Relaxed point defects in GaAlO3 (Pna21)

Each is one defect in a periodic cell, named by the atoms that it adds and removes. Nearby atoms may have rearranged, and its site needn't be the most stable one. Unless it was free, the lattice is the bulk crystal's, which may come from another functional.

One interstitial Ga atom (Al16Ga17O48, charge +2, atomic moments summing to 0.9 μB), loosely relaxed in r2SCAN:
81
Lattice="4.9313 8.5029 0 4.9313 -8.5029 0 4.9313 0 -9.1639" pbc="T T T"
O 11.589 -4.126 -8.553
O 11.599 -1.41 -8.261
O 9.08 -0.093 -8.287
O 13.959 -0.028 -8.285
O 11.486 4.322 -8.273
O 9.158 -2.86 -8.216
O 6.691 -1.408 -8.217
O 9.169 5.731 -8.221
O 8.853 -5.765 -8.047
O 6.647 1.302 -8.025
O 11.313 1.481 -8.011
O 8.846 3.008 -7.851
Ga 12.988 1.207 -7.302
Ga 8.387 1.201 -7.211
Ga 5.5 2.531 -7.224
Ga 10.749 3.054 -7.134
Ga 7.358 3.919 -6.947
Al 11.508 -1.338 -6.487
Al 9.044 -2.928 -6.428
Al 6.649 -1.226 -6.448
Al 9.232 5.737 -6.445
O 7.482 5.625 -6.036
O 7.389 -2.729 -5.896
O 9.882 -1.458 -5.903
O 4.998 -1.306 -5.888
O 12.378 0.075 -5.838
O 7.511 0.169 -5.768
O 9.94 4.254 -5.765
O 7.318 -5.749 -5.716
O 9.902 -4.269 -5.662
O 4.921 1.563 -5.663
O 9.796 1.591 -5.707
O 7.447 2.807 -5.45
Al 11.442 1.431 -4.667
Al 8.961 -5.595 -4.649
Ga 6.588 -3.916 -4.576
Ga 4.113 -0.202 -4.578
Ga 9.08 -0.232 -4.591
Al 6.546 1.413 -4.562
Al 9.026 2.886 -4.506
Ga 6.507 4.472 -4.355
O 8.172 -4.311 -3.654
O 10.685 0.124 -3.707
O 3.221 1.407 -3.687
O 5.696 -5.616 -3.624
O 5.72 0.129 -3.648
O 8.172 1.408 -3.58
O 5.662 2.867 -3.574
O 8.206 4.24 -3.617
O 3.243 -1.443 -3.493
O 8.196 -1.394 -3.461
O 5.73 -2.735 -3.428
O 5.713 5.795 -3.394
Ga 8.928 -2.914 -2.684
Ga 6.506 -1.22 -2.656
Ga 4.036 -2.912 -2.613
Ga 6.501 7.302 -2.638
Al 3.301 1.291 -1.909
Al 5.758 -5.548 -1.849
Al 8.254 1.319 -1.813
Al 5.78 2.93 -1.804
O 2.49 2.746 -1.377
O 4.975 -7.017 -1.29
O 4.907 1.511 -1.273
O 7.424 2.778 -1.293
O 4.879 -4.129 -1.234
O 7.563 -2.7 -1.202
O 2.449 -0.113 -1.248
O 7.332 -0.078 -1.213
O 4.929 4.384 -1.244
O 2.571 -2.76 -1.091
O 5.003 -1.47 -1.145
O 5.058 7.067 -1.093
Ga 3.322 4.044 -0.315
Ga 3.256 -4.45 -0.051
Al 5.79 -2.799 -0.145
Al 3.352 -1.396 -0.069
Al 8.308 -1.373 -0.084
Ga 0.822 0.195 -0.071
Ga 5.73 0.247 -0.079
Al 5.841 5.675 -0.059

One interstitial Al atom (Al17Ga16O48, charge +3), loosely relaxed in r2SCAN:
81
Lattice="4.9313 8.5029 0 4.9313 -8.5029 0 4.9313 0 -9.1639" pbc="T T T"
Ga 5.663 0.243 -9.154
Ga 10.776 0.241 -9.106
O 8.987 0.136 -8.298
O 11.538 4.349 -8.302
O 11.518 -4.095 -8.193
O 9.106 -2.794 -8.225
O 6.674 -1.361 -8.205
O 11.55 -1.371 -8.216
O 13.952 -0.035 -8.202
O 9.124 5.687 -8.216
O 6.744 1.462 -8.122
O 8.995 2.739 -8.118
O 9.111 -5.687 -7.985
O 11.508 1.518 -8.012
Ga 8.258 -7.154 -7.186
Ga 5.882 2.997 -7.203
Ga 10.765 3.031 -7.226
Ga 8.304 1.283 -6.863
Al 9.017 -2.985 -6.434
Al 6.584 -1.379 -6.427
Al 11.441 -1.331 -6.431
Al 8.995 5.528 -6.434
O 7.363 -2.853 -5.897
O 4.934 -1.544 -5.898
O 9.78 -1.469 -5.917
O 9.926 -4.374 -5.77
O 12.323 0.083 -5.839
O 9.875 4.098 -5.833
O 7.37 5.753 -5.842
O 7.308 -5.799 -5.703
O 7.371 0.033 -5.686
O 4.87 1.44 -5.703
O 7.315 2.657 -5.729
O 9.752 1.461 -5.621
Ga 4.082 -0.265 -4.879
Al 8.947 -5.686 -4.621
Ga 6.543 -4.008 -4.579
Al 6.468 1.373 -4.571
Al 11.457 1.371 -4.592
Al 8.975 2.845 -4.58
Ga 6.525 4.526 -4.579
Ga 9.054 -0.302 -4.531
O 8.161 -4.362 -3.68
O 3.252 1.334 -3.689
O 8.164 4.2 -3.717
O 5.67 -5.648 -3.613
O 10.668 0.052 -3.648
O 8.099 1.393 -3.604
O 5.649 2.824 -3.619
O 5.571 0.083 -3.521
O 5.691 -2.797 -3.407
O 8.192 -1.487 -3.401
O 5.721 5.723 -3.415
O 3.343 -1.267 -3.312
Ga 8.943 -3.038 -2.673
Ga 3.98 -3.006 -2.63
Ga 6.538 -1.333 -2.59
Ga 6.441 7.227 -2.563
Al 4.014 0.255 -2.431
Al 5.842 -5.559 -1.83
Al 8.241 1.352 -1.83
Al 5.695 2.945 -1.837
O 4.965 -6.998 -1.273
O 4.831 1.443 -1.271
O 7.364 2.792 -1.305
O 4.875 -4.126 -1.2
O 2.54 -2.633 -1.168
O 7.353 -0.063 -1.201
O 2.599 0.038 -1.178
O 2.516 2.881 -1.157
O 4.873 4.405 -1.215
O 7.444 -2.678 -1.1
O 4.973 -1.324 -1.108
O 5.057 7.102 -1.054
Al 3.258 1.553 -0.219
Al 5.841 5.677 -0.078
Ga 3.303 -4.552 -0.012
Al 5.782 -2.833 -0.046
Al 3.341 -1.375 -0.004
Al 8.28 -1.336 -0.046
Ga 3.261 4.219 -0.001

O in place of one Ga atom (Al16Ga15O49, charge +1), loosely relaxed in r2SCAN:
80
Lattice="4.9313 8.5029 0 4.9313 -8.5029 0 4.9313 0 -9.1639" pbc="T T T"
Ga 10.686 0.315 -9.127
O 11.553 -4.179 -8.317
O 14.016 -0.082 -8.258
O 11.595 4.322 -8.267
O 9.129 -2.85 -8.214
O 6.656 -1.357 -8.225
O 11.581 -1.41 -8.184
O 9.008 0.057 -8.238
O 9.148 5.632 -8.208
O 9.319 -5.8 -8.126
O 6.435 1.65 -8.098
O 11.662 1.49 -8.009
O 9.119 2.825 -7.985
O 10.653 -5.723 -7.685
Ga 10.847 2.987 -7.17
Ga 8.348 -7.35 -7.063
Ga 8.347 1.407 -7.029
Al 9.016 -2.965 -6.414
Al 11.463 -1.36 -6.402
Al 6.538 -1.319 -6.438
Al 9.027 5.53 -6.421
O 7.353 -2.776 -5.887
O 4.892 -1.495 -5.883
O 9.803 -1.471 -5.889
O 7.368 5.68 -5.912
O 12.339 0.037 -5.756
O 7.411 0.107 -5.842
O 9.955 4.15 -5.775
O 7.339 -5.807 -5.728
O 9.809 -4.327 -5.693
O 4.766 1.383 -5.65
O 9.818 1.487 -5.667
O 7.444 2.667 -5.651
Al 8.965 -5.636 -4.679
Al 6.496 1.389 -4.681
Ga 6.531 4.418 -4.71
Ga 6.556 -3.951 -4.566
Ga 4.119 -0.256 -4.575
Ga 9.014 -0.281 -4.57
Al 11.433 1.367 -4.626
Al 8.975 2.836 -4.607
O 5.748 0.064 -3.685
O 10.638 0.053 -3.667
O 5.667 2.811 -3.665
O 8.165 4.168 -3.697
O 5.669 -5.654 -3.632
O 8.135 -4.375 -3.635
O 8.14 1.34 -3.615
O 3.174 1.397 -3.616
O 5.72 -2.795 -3.359
O 8.177 -1.485 -3.391
O 3.269 -1.434 -3.399
O 5.756 5.648 -3.423
Ga 3.983 -2.993 -2.684
Ga 8.971 -3.022 -2.68
Ga 6.479 7.2 -2.677
Ga 6.468 -1.241 -2.601
Al 5.788 -5.558 -1.869
Al 3.321 1.305 -1.853
Al 5.795 2.94 -1.896
Al 8.225 1.297 -1.849
O 4.952 -7.025 -1.329
O 4.976 1.492 -1.308
O 2.488 2.751 -1.259
O 7.445 2.794 -1.311
O 4.892 -4.148 -1.206
O 2.402 -0.084 -1.2
O 7.356 -0.108 -1.177
O 4.912 4.347 -1.222
O 2.578 -2.733 -1.093
O 5.021 -1.434 -1.055
O 5.022 6.998 -1.1
O 7.482 -2.786 -1.041
Ga 0.747 0.146 -0.166
Ga 3.28 -4.376 -0.131
Al 5.794 -2.817 -0.083
Al 5.835 5.64 -0.055
Al 8.267 -1.409 -0.027
Al 3.37 -1.321 -0.037
Ga 3.365 3.972 -0.039

O in place of one Ga atom (Al16Ga15O49, charge -1), loosely relaxed in r2SCAN:
80
Lattice="4.9313 8.5029 0 4.9313 -8.5029 0 4.9313 0 -9.1639" pbc="T T T"
Ga 8.254 3.984 -9.153
Ga 10.684 0.306 -9.113
O 11.68 -3.991 -8.281
O 14.014 -0.095 -8.274
O 11.563 4.303 -8.261
O 9.142 -2.847 -8.209
O 6.683 -1.406 -8.217
O 11.598 -1.343 -8.205
O 8.996 0.042 -8.244
O 9.177 5.675 -8.226
O 9.071 -5.775 -8.053
O 10.654 -5.742 -8.101
O 6.43 1.382 -8.005
O 11.623 1.469 -7.969
O 9.103 2.804 -7.981
Ga 10.815 2.963 -7.16
Ga 8.401 -7.307 -7.115
Ga 8.201 1.419 -7.1
Al 9.044 -2.979 -6.424
Al 6.56 -1.335 -6.437
Al 11.485 -1.328 -6.427
Al 9.022 5.543 -6.449
O 7.376 -2.795 -5.89
O 4.91 -1.495 -5.892
O 9.829 -1.474 -5.908
O 7.387 5.732 -5.878
O 7.421 0.084 -5.809
O 12.355 0.067 -5.765
O 9.923 4.154 -5.781
O 7.296 -5.755 -5.663
O 9.817 -4.322 -5.665
O 9.804 1.483 -5.652
O 4.764 1.388 -5.615
O 7.421 2.673 -5.633
Al 8.969 -5.632 -4.666
Al 6.479 1.384 -4.669
Ga 6.538 4.423 -4.721
Ga 6.562 -3.989 -4.574
Ga 4.122 -0.256 -4.578
Ga 9.026 -0.259 -4.611
Al 11.436 1.376 -4.615
Al 8.964 2.831 -4.603
O 5.752 0.043 -3.665
O 10.651 0.038 -3.682
O 8.163 4.173 -3.698
O 5.649 -5.66 -3.597
O 8.139 -4.372 -3.612
O 3.167 1.396 -3.594
O 8.132 1.355 -3.612
O 5.657 2.805 -3.64
O 5.713 -2.801 -3.398
O 8.2 -1.462 -3.444
O 3.279 -1.446 -3.401
O 5.755 5.637 -3.407
Ga 8.952 -2.997 -2.662
Ga 6.487 7.193 -2.66
Ga 3.993 -3.009 -2.65
Ga 6.507 -1.279 -2.584
Al 8.222 1.32 -1.851
Al 5.774 2.952 -1.879
Al 5.786 -5.571 -1.817
Al 3.321 1.301 -1.836
O 4.946 -7.041 -1.32
O 4.973 1.49 -1.296
O 7.428 2.806 -1.326
O 4.901 -4.149 -1.203
O 7.493 -2.651 -1.183
O 2.426 -0.112 -1.221
O 7.353 -0.064 -1.187
O 2.493 2.742 -1.247
O 4.883 4.347 -1.203
O 2.586 -2.763 -1.089
O 5.025 -1.453 -1.055
O 5.061 7.009 -1.114
Al 5.846 -2.822 -0.064
Al 8.282 -1.384 -0.067
Ga 0.796 0.165 -0.119
Al 5.849 5.632 -0.061
Ga 3.309 -4.466 -0.049
Al 3.386 -1.359 -0.038

O in place of one Ga atom (Al16Ga15O49, charge -3), loosely relaxed in r2SCAN:
80
Lattice="4.9313 8.5029 0 4.9313 -8.5029 0 4.9313 0 -9.1639" pbc="T T T"
Ga 8.205 3.929 -9.072
Ga 10.767 0.401 -9.029
O 11.386 4.366 -8.37
O 11.645 -3.951 -8.33
O 9.166 -2.698 -8.311
O 14.032 -0.027 -8.28
O 9.07 0.058 -8.263
O 6.706 -1.43 -8.248
O 11.583 -1.283 -8.219
O 9.126 5.749 -8.235
O 6.671 1.249 -8.116
O 10.538 -6.232 -8.006
O 11.782 1.541 -7.946
O 9.165 2.802 -7.946
O 8.647 -5.008 -7.59
Ga 8.841 -6.882 -7.362
Ga 10.945 3.022 -7.169
Ga 8.267 1.403 -7.07
Al 9.021 -3.351 -6.638
Al 6.631 -1.411 -6.462
Al 9.039 5.533 -6.464
Al 11.457 -1.357 -6.429
O 7.399 -2.909 -5.956
O 9.804 -1.649 -5.957
O 4.966 -1.525 -5.922
O 7.406 5.706 -5.896
O 7.435 0.027 -5.801
O 9.908 4.125 -5.783
O 12.29 0 -5.68
O 4.747 1.394 -5.584
O 9.782 1.401 -5.626
O 7.43 2.631 -5.631
O 7.225 -5.734 -5.537
O 9.866 -4.367 -5.507
Ga 9.068 -0.384 -4.694
Ga 4.09 -0.276 -4.677
Ga 6.56 4.445 -4.684
Al 8.964 -5.66 -4.57
Ga 6.575 -4.044 -4.58
Al 11.43 1.304 -4.623
Al 6.492 1.358 -4.644
Al 8.96 2.789 -4.588
O 5.714 0.019 -3.69
O 8.169 4.164 -3.694
O 5.603 -5.695 -3.558
O 10.612 0.005 -3.645
O 3.159 1.388 -3.568
O 8.104 1.352 -3.6
O 5.667 2.757 -3.572
O 8.121 -4.389 -3.547
O 3.291 -1.479 -3.454
O 8.182 -1.465 -3.469
O 5.736 -2.823 -3.444
O 5.751 5.627 -3.359
Ga 4.038 -2.999 -2.665
Ga 8.916 -2.984 -2.657
Ga 6.525 7.176 -2.678
Ga 6.49 -1.277 -2.589
Al 8.213 1.344 -1.864
Al 5.768 -5.584 -1.781
Al 3.336 1.304 -1.821
Al 5.76 2.985 -1.829
O 4.93 -7.061 -1.324
O 2.457 -0.13 -1.256
O 7.427 2.832 -1.301
O 4.872 -4.155 -1.226
O 7.46 -2.544 -1.229
O 5.01 -1.48 -1.169
O 7.332 -0.007 -1.178
O 4.977 1.516 -1.246
O 2.482 2.726 -1.237
O 4.799 4.368 -1.21
O 2.554 -2.736 -1.137
O 5.037 7.05 -1.12
Ga 3.236 -4.353 -0.066
Al 5.854 -2.796 -0.107
Al 3.424 -1.323 -0.071
Ga 0.818 0.144 -0.131
Al 5.769 5.695 -0.092
Al 8.253 -1.323 -0.047

O in place of one Ga atom (Al16Ga15O49, charge -5), loosely relaxed in r2SCAN:
80
Lattice="4.9313 8.5029 0 4.9313 -8.5029 0 4.9313 0 -9.1639" pbc="T T T"
Ga 8.275 4.016 -9.159
O 13.751 0.41 -9.141
O 11.388 -1.398 -8.356
O 11.549 -4.157 -8.263
O 9.037 -0.078 -8.312
O 11.573 4.229 -8.284
O 9.239 5.486 -8.281
O 9.149 -2.885 -8.231
O 6.702 -1.567 -8.207
O 9.122 2.776 -8.022
O 9.053 -5.697 -7.909
O 11.521 1.358 -7.915
O 6.608 1.457 -7.876
Ga 8.469 -7.475 -7.445
Ga 8.298 1.282 -7.263
O 8.51 7.503 -7.304
Ga 5.874 2.969 -7.235
Ga 10.81 2.958 -7.147
Al 11.708 -1.206 -6.569
Al 9.173 -2.871 -6.462
Al 6.674 -1.298 -6.488
Al 9.067 5.823 -6.521
O 9.985 -1.392 -5.959
O 7.531 -2.739 -5.899
O 7.404 5.732 -5.912
O 9.964 -4.319 -5.788
O 7.523 0.104 -5.785
O 9.905 4.286 -5.845
O 12.324 0.236 -5.651
O 4.841 1.5 -5.66
O 9.796 1.606 -5.699
O 7.303 -5.62 -5.646
O 5.181 -1.529 -5.645
O 7.334 2.83 -5.598
Al 8.974 -5.603 -4.65
Ga 6.607 -3.934 -4.673
Ga 4.09 -0.199 -4.621
Ga 9.068 -0.23 -4.592
Al 6.556 1.428 -4.612
Al 11.438 1.472 -4.622
Al 8.973 2.913 -4.614
Ga 6.635 4.575 -4.607
O 5.707 -5.517 -3.723
O 8.243 -4.251 -3.687
O 5.698 0.13 -3.702
O 10.665 0.098 -3.72
O 8.152 1.396 -3.614
O 3.176 1.502 -3.581
O 5.677 2.85 -3.624
O 8.224 4.229 -3.624
O 8.213 -1.456 -3.469
O 3.24 -1.45 -3.508
O 5.766 5.747 -3.451
O 5.789 -2.849 -3.359
Ga 6.475 -1.245 -2.729
Ga 4.028 -2.888 -2.577
Ga 9.016 -2.943 -2.558
Ga 6.451 7.323 -2.574
Al 5.832 -5.466 -1.941
Al 5.828 2.851 -1.857
Al 3.221 1.327 -1.798
O 5.133 -6.936 -1.683
Al 8.418 1.172 -1.584
O 7.103 -0.113 -1.415
O 2.548 -0.19 -1.314
O 4.901 1.469 -1.294
O 7.46 2.682 -1.257
O 2.536 2.877 -1.314
O 4.908 -4.164 -1.19
O 4.912 -1.61 -1.207
O 4.962 4.254 -1.246
O 4.99 6.803 -1.216
O 2.569 -2.832 -1.113
O 7.535 -2.76 -1.062
Al 5.824 -2.854 -0.109
Al 3.279 -1.372 -0.104
Al 5.885 5.582 -0.087
Ga 3.338 -4.562 -0.005
Al 8.401 -1.328 -0.002
Ga 5.753 0.25 -0.043

O in place of one Ga atom (Al16Ga15O49, charge -2, atomic moments summing to 0.9 μB), loosely relaxed in r2SCAN:
80
Lattice="4.9313 8.5029 0 4.9313 -8.5029 0 4.9313 0 -9.1639" pbc="T T T"
Ga 10.73 0.357 -9.082
Ga 8.215 3.964 -9.106
O 11.571 -4.069 -8.362
O 9.151 -2.728 -8.315
O 9.059 0.043 -8.258
O 14.028 0.052 -8.266
O 11.408 4.39 -8.348
O 6.687 -1.389 -8.238
O 11.592 -1.322 -8.217
O 9.102 5.738 -8.23
O 6.72 1.325 -8.121
O 11.671 1.522 -7.956
O 9.136 2.821 -7.956
O 5.821 2.333 -7.835
O 8.692 -5.102 -7.635
Ga 8.574 -6.94 -7.255
Ga 10.889 3.041 -7.188
Ga 8.348 1.383 -7.031
Al 9.021 -3.352 -6.635
Al 6.634 -1.413 -6.45
Al 9.037 5.532 -6.452
Al 11.452 -1.358 -6.428
O 7.401 -2.917 -5.96
O 9.8 -1.642 -5.954
O 4.964 -1.525 -5.924
O 7.396 5.698 -5.909
O 7.442 0.028 -5.801
O 9.914 4.125 -5.78
O 12.315 0.022 -5.727
O 7.242 -5.757 -5.581
O 4.749 1.397 -5.627
O 9.791 1.402 -5.627
O 7.452 2.62 -5.622
O 9.87 -4.372 -5.522
Ga 9.067 -0.395 -4.671
Ga 4.105 -0.273 -4.676
Ga 6.558 4.445 -4.684
Al 8.978 -5.661 -4.582
Ga 6.579 -4.04 -4.59
Al 11.434 1.307 -4.63
Al 6.509 1.36 -4.644
Al 8.964 2.79 -4.58
O 5.723 0.024 -3.699
O 10.628 0.003 -3.651
O 8.167 4.163 -3.696
O 5.621 -5.698 -3.581
O 8.121 -4.4 -3.564
O 8.127 1.344 -3.586
O 3.17 1.382 -3.592
O 5.673 2.755 -3.587
O 3.295 -1.471 -3.457
O 8.179 -1.476 -3.45
O 5.74 -2.823 -3.44
O 5.748 5.633 -3.361
Ga 4.033 -3 -2.681
Ga 8.917 -3.001 -2.665
Ga 6.531 7.172 -2.674
Ga 6.486 -1.277 -2.595
Al 5.783 -5.549 -1.818
Al 3.332 1.308 -1.841
Al 8.227 1.351 -1.844
Al 5.76 2.979 -1.841
O 4.939 -6.996 -1.264
O 4.97 1.511 -1.265
O 2.489 2.738 -1.256
O 7.418 2.828 -1.299
O 4.864 -4.136 -1.246
O 7.469 -2.587 -1.191
O 2.445 -0.112 -1.248
O 7.345 -0.018 -1.176
O 4.817 4.374 -1.211
O 2.544 -2.716 -1.135
O 5.023 -1.453 -1.149
O 5.018 7.075 -1.09
Ga 3.237 -4.375 -0.069
Al 5.842 -2.808 -0.116
Al 3.408 -1.33 -0.066
Ga 0.815 0.159 -0.133
Al 5.771 5.703 -0.091
Al 8.259 -1.309 -0.042

O in place of one Ga atom (Al16Ga15O49, charge -4, atomic moments summing to 0.9 μB), loosely relaxed in r2SCAN:
80
Lattice="4.9313 8.5029 0 4.9313 -8.5029 0 4.9313 0 -9.1639" pbc="T T T"
Ga 8.254 -4.54 -9.156
Ga 8.287 4.007 -9.157
O 11.386 -1.414 -8.358
O 11.562 -4.164 -8.274
O 9.034 -0.076 -8.308
O 11.55 4.225 -8.281
O 9.224 5.507 -8.273
O 9.145 -2.874 -8.238
O 6.703 -1.564 -8.205
O 9.126 2.757 -8.015
O 9.053 -5.646 -7.881
O 11.578 1.348 -7.923
O 6.568 1.457 -7.869
Ga 8.538 -7.418 -7.42
O 8.536 7.655 -7.442
Ga 8.266 1.275 -7.264
Ga 5.888 2.997 -7.211
Ga 10.821 2.931 -7.147
Al 11.713 -1.17 -6.601
Al 9.163 -2.863 -6.466
Al 6.653 -1.287 -6.49
Al 9.083 5.768 -6.522
O 9.993 -1.389 -5.965
O 7.519 -2.725 -5.893
O 7.425 5.776 -5.947
O 9.973 -4.297 -5.776
O 7.509 0.108 -5.773
O 9.909 4.257 -5.821
O 5.128 -1.516 -5.688
O 4.831 1.505 -5.66
O 9.789 1.582 -5.684
O 7.281 -5.628 -5.619
O 12.336 0.212 -5.632
O 7.332 2.82 -5.606
Ga 6.616 -3.939 -4.664
Al 8.974 -5.603 -4.641
Ga 9.081 -0.257 -4.621
Ga 4.081 -0.207 -4.594
Al 6.534 1.42 -4.613
Al 11.441 1.45 -4.61
Al 8.976 2.915 -4.626
Ga 6.636 4.609 -4.627
O 5.677 -5.586 -3.659
O 8.233 -4.26 -3.676
O 5.703 0.111 -3.682
O 10.648 0.103 -3.689
O 8.13 1.403 -3.592
O 3.189 1.489 -3.572
O 5.669 2.85 -3.627
O 8.209 4.226 -3.644
O 3.234 -1.472 -3.5
O 8.207 -1.444 -3.458
O 5.776 -2.861 -3.373
O 5.756 5.748 -3.448
Ga 6.469 -1.27 -2.696
Ga 4.025 -2.914 -2.579
Ga 9.004 -2.943 -2.563
Ga 6.46 7.309 -2.573
Al 5.839 -5.503 -1.892
Al 5.816 2.874 -1.864
Al 3.267 1.301 -1.795
Al 8.318 1.207 -1.718
O 5.099 -7.025 -1.644
O 2.556 -0.195 -1.314
O 7.169 -0.155 -1.341
O 4.943 1.458 -1.29
O 7.451 2.711 -1.277
O 2.533 2.824 -1.288
O 4.905 -4.2 -1.182
O 4.929 -1.624 -1.223
O 4.941 4.261 -1.239
O 4.989 6.822 -1.207
O 2.567 -2.845 -1.108
O 7.53 -2.772 -1.088
Al 5.828 -2.863 -0.109
Al 3.281 -1.378 -0.099
Al 8.414 -1.3 -0.083
O 8.956 0.572 -0.071
Al 5.876 5.595 -0.076
Ga 5.752 0.246 -0.01

O in place of one Al atom (Al15Ga16O49, charge +1), loosely relaxed in r2SCAN:
80
Lattice="4.9313 8.5029 0 4.9313 -8.5029 0 4.9313 0 -9.1639" pbc="T T T"
Ga 8.292 -4.348 -9.044
Ga 10.799 0.154 -9.036
O 11.553 -4.172 -8.278
O 14.01 -0.055 -8.262
O 9.092 -0.01 -8.299
O 11.539 4.319 -8.293
O 9.168 -2.804 -8.19
O 6.707 -1.388 -8.224
O 11.626 -1.407 -8.159
O 9.15 5.709 -8.17
O 9.075 -5.674 -8.015
O 6.612 1.459 -8.02
O 11.579 1.458 -7.989
O 9.097 2.798 -8.023
Ga 8.351 -7.23 -7.193
Ga 8.312 1.292 -7.189
Ga 5.872 2.996 -7.215
Ga 10.797 2.983 -7.203
Al 6.546 -1.32 -6.454
Al 9.022 -2.922 -6.408
Al 11.509 -1.337 -6.374
Al 9.018 5.565 -6.408
O 7.361 -2.783 -5.898
O 4.909 -1.475 -5.864
O 9.84 -1.462 -5.885
O 9.908 -4.345 -5.831
O 7.438 0.069 -5.798
O 12.37 0.086 -5.769
O 7.337 2.702 -5.762
O 9.907 4.153 -5.794
O 7.369 5.689 -5.845
O 7.293 -5.757 -5.711
O 4.812 1.464 -5.741
O 9.769 1.497 -5.707
Al 8.945 -5.643 -4.699
Al 6.492 1.354 -4.696
Al 11.414 1.393 -4.663
Al 8.958 2.853 -4.665
Ga 6.544 -3.982 -4.589
Ga 4.089 -0.274 -4.583
Ga 9.021 -0.283 -4.599
Ga 6.535 4.506 -4.518
O 5.697 2.829 -3.87
O 8.183 -4.324 -3.728
O 5.71 0.075 -3.656
O 10.631 0.095 -3.68
O 3.212 1.42 -3.659
O 8.109 1.386 -3.67
O 8.17 4.134 -3.662
O 5.652 -5.651 -3.646
O 5.692 -2.823 -3.387
O 3.24 -1.45 -3.398
O 8.186 -1.443 -3.38
O 5.707 5.735 -3.408
Ga 3.962 -3.003 -2.626
Ga 8.94 -3.029 -2.641
Ga 6.459 -1.302 -2.595
Ga 6.458 7.272 -2.62
Al 5.741 -5.549 -1.865
Al 8.231 1.17 -1.938
Al 3.308 1.39 -1.903
O 5.86 2.657 -1.733
O 4.876 -6.985 -1.309
O 5.08 1.491 -1.285
O 7.142 2.58 -1.318
O 2.476 2.807 -1.326
O 4.832 -4.161 -1.194
O 7.346 -0.13 -1.175
O 2.465 -0.032 -1.231
O 2.595 -2.747 -1.082
O 7.456 -2.699 -1.098
O 5.049 -1.465 -1.067
O 4.754 4.539 -1.136
O 5.085 7.104 -1.078
Al 5.859 -2.844 -0.054
Al 3.377 -1.334 -0.084
Al 5.83 5.662 -0.075
Al 8.337 -1.402 -0.038
Ga 0.832 0.275 -0.018
Ga 3.312 3.998 -0.01

O in place of one Al atom (Al15Ga16O49, charge -1), loosely relaxed in r2SCAN:
80
Lattice="4.9313 8.5029 0 4.9313 -8.5029 0 4.9313 0 -9.1639" pbc="T T T"
O 11.554 -4.187 -8.312
O 9.116 -0.047 -8.278
O 9.151 -2.839 -8.23
O 11.631 -1.398 -8.221
O 14.004 -0.079 -8.241
O 11.42 4.26 -8.188
O 10.78 5.479 -8.164
O 8.918 5.565 -8.192
O 6.851 -1.177 -8.135
O 8.977 -5.594 -8.022
O 6.537 1.472 -8.026
O 11.549 1.47 -8.012
O 9.05 2.759 -7.964
Ga 5.803 3.017 -7.256
Ga 8.334 -7.211 -7.235
Ga 8.227 1.224 -7.246
Ga 10.686 2.805 -7.03
Al 9.03 -2.926 -6.455
Al 11.495 -1.299 -6.451
Al 6.563 -1.306 -6.416
Al 9.009 5.556 -6.404
O 7.377 -2.788 -5.912
O 4.898 -1.472 -5.907
O 9.839 -1.461 -5.904
O 7.355 5.733 -5.875
O 9.91 -4.333 -5.814
O 7.454 0.109 -5.771
O 12.369 0.108 -5.802
O 9.89 4.155 -5.77
O 7.276 -5.757 -5.67
O 4.813 1.527 -5.726
O 9.796 1.528 -5.688
O 7.297 2.749 -5.694
Al 8.948 -5.634 -4.658
Al 6.487 1.401 -4.658
Ga 6.558 -3.978 -4.586
Ga 4.075 -0.274 -4.591
Ga 9.036 -0.295 -4.555
Al 11.432 1.372 -4.611
Al 8.942 2.853 -4.63
Ga 6.55 4.516 -4.589
O 8.175 -4.311 -3.718
O 10.659 0.046 -3.685
O 5.717 0.063 -3.72
O 5.649 2.84 -3.664
O 8.179 4.183 -3.698
O 5.648 -5.66 -3.626
O 3.2 1.403 -3.647
O 8.121 1.41 -3.631
O 5.693 -2.775 -3.449
O 8.16 -1.486 -3.445
O 3.213 -1.435 -3.43
O 5.708 5.671 -3.395
Ga 3.998 -2.962 -2.649
Ga 8.941 -3.002 -2.57
Ga 6.479 -1.266 -2.605
Ga 6.427 7.176 -2.518
Al 5.773 -5.571 -1.852
Al 3.318 1.29 -1.872
Al 5.726 2.963 -1.877
Al 8.226 1.355 -1.848
O 4.926 -6.987 -1.282
O 4.968 1.458 -1.339
O 2.469 2.717 -1.308
O 7.384 2.828 -1.323
O 4.693 4.23 -1.31
O 4.962 -4.136 -1.233
O 2.764 -2.768 -1.174
O 7.468 -2.672 -1.16
O 2.45 -0.106 -1.223
O 7.35 -0.042 -1.22
O 4.966 7.215 -1.192
O 5.086 -1.438 -1.097
Ga 3.293 -4.387 -0.153
Al 5.876 -2.836 -0.094
Al 3.383 -1.381 -0.086
Al 8.37 -1.377 -0.13
Ga 0.818 0.189 -0.053
Ga 5.788 0.264 -0.036
Ga 3.332 3.918 -0.038
